Relaxed surfaces of PtCo2Pd2 (Cmcm)

Miller indices refer to the conventional cell with roughly a = 2.7 Å, b = 23.2 Å, c = 4.4 Å. A slab's termination, or an adsorbate's site, needn't be the most stable one. Unless it was free, the lattice is the bulk crystal's, which may come from another functional.

A (010) slab (4 Co, 4 Pd and 2 Pt atoms, net moment 10.6 μB), relaxed in r2SCAN with the first 5 atoms held:
10
Lattice="2.6954 0 0 0 4.339 0 0 0 24.3451" pbc="T T F"
Pd 0 3.254 6.036
Pd 1.348 1.085 6.843
Pd 1.348 3.254 8.467
Co 0 1.085 9.165
Co 0 3.254 10.651
Pt 1.348 1.085 11.375
Pt 1.348 3.254 13.039
Co 0 1.085 13.763
Co 0 3.254 15.249
Pd 1.348 1.085 15.972

A (010) slab with O added as an adsorbate (16 Co, 1 O, 16 Pd and 8 Pt atoms, net moment 42.7 μB), relaxed in r2SCAN with the first 20 atoms held:
41
Lattice="5.3907 4.339 0 -5.3907 4.339 0 0 0 24.3451" pbc="T T F"
Pd -2.695 3.254 6.036
Pd 0 3.254 6.036
Pd 2.695 3.254 6.036
Pd 0 7.593 6.036
Pd -1.348 1.085 6.843
Pd 1.348 1.085 6.843
Pd -1.348 5.424 6.843
Pd 1.348 5.424 6.843
Pd -4.043 3.254 8.467
Pd -1.348 3.254 8.467
Pd 1.348 3.254 8.467
Pd 4.043 3.254 8.467
Co 0 1.085 9.165
Co -2.695 5.424 9.165
Co 0 5.424 9.165
Co 2.695 5.424 9.165
Co -2.695 3.254 10.651
Co 0 3.254 10.651
Co 2.695 3.254 10.651
Co 0 7.593 10.651
Pt -1.348 1.085 11.376
Pt -4.043 5.419 11.36
Pt -1.347 5.424 11.376
Pt 1.348 5.429 11.361
Pt -4.043 3.256 13.042
Pt 1.348 3.253 13.003
Pt -1.349 3.254 13.057
Pt -1.346 7.593 13.057
Co 0.013 1.087 13.743
Co -2.708 5.426 13.743
Co 0.015 5.42 13.742
Co 2.681 5.42 13.742
Co 0.046 3.247 15.24
Co 2.65 3.247 15.24
Co -2.62 3.248 15.295
Co -0.075 7.587 15.295
Pd -1.347 5.413 15.922
Pd 4.043 5.413 15.922
Pd 1.348 1.144 15.976
Pd 1.348 5.348 15.975
O 1.348 7.587 16.511
